Relaxed crystal structures

Mg2Rh3Sb2 (R3m), relaxed in r2SCAN+rVV10:
{"group": "R3m", "cell": {"a": 4.404, "c": 21.438}, "sites": [["Mg", "3a", 0, 0, 0], ["Rh", "3a", 0, 0, 0.1274], ["Sb", "3a", 0, 0, 0.2547], ["Rh", "3a", 0, 0, 0.384], ["Mg", "3a", 0, 0, 0.513], ["Rh", "3a", 0, 0, 0.6376], ["Sb", "3a", 0, 0, 0.7613]]}

Mg4Rh7Sb6 (Im-3m), relaxed in r2SCAN+rVV10:
{"group": "Im-3m", "cell": {"a": 8.474}, "sites": [["Mg", "8c", 0.25, 0.25, 0.25], ["Rh", "12d", 0.25, 0, 0.5], ["Rh", "2a", 0, 0, 0], ["Sb", "12e", 0.3131, 0, 0]]}

Mg5Pd4Sb4 (P-43m), relaxed in r2SCAN:
{"group": "P-43m", "cell": {"a": 6.4}, "sites": [["Mg", "1a", 0, 0, 0], ["Mg", "4e", 0.2625, 0.2625, 0.2625], ["Pd", "1b", 0.5, 0.5, 0.5], ["Pd", "3d", 0.5, 0, 0], ["Sb", "4e", 0.7448, 0.7448, 0.7448]]}

Mg4Pd3Sb4 (P-43m), relaxed in r2SCAN:
{"group": "P-43m", "cell": {"a": 6.243}, "sites": [["Mg", "4e", 0.2368, 0.2368, 0.2368], ["Pd", "3c", 0, 0.5, 0.5], ["Sb", "4e", 0.7459, 0.7459, 0.7459]]}

Mg4Pd5Sb4 (P-4m2), relaxed in r2SCAN+rVV10:
{"group": "P-4m2", "cell": {"a": 4.483, "c": 12.577}, "sites": [["Pd", "1a", 0, 0, 0], ["Pd", "1b", 0.5, 0.5, 0], ["Pd", "2f", 0.5, 0.5, 0.2534], ["Pd", "1d", 0, 0, 0.5], ["Mg", "2g", 0, 0.5, 0.1327], ["Sb", "2g", 0, 0.5, 0.3753], ["Mg", "2g", 0, 0.5, 0.6213], ["Sb", "2g", 0, 0.5, 0.8695]]}
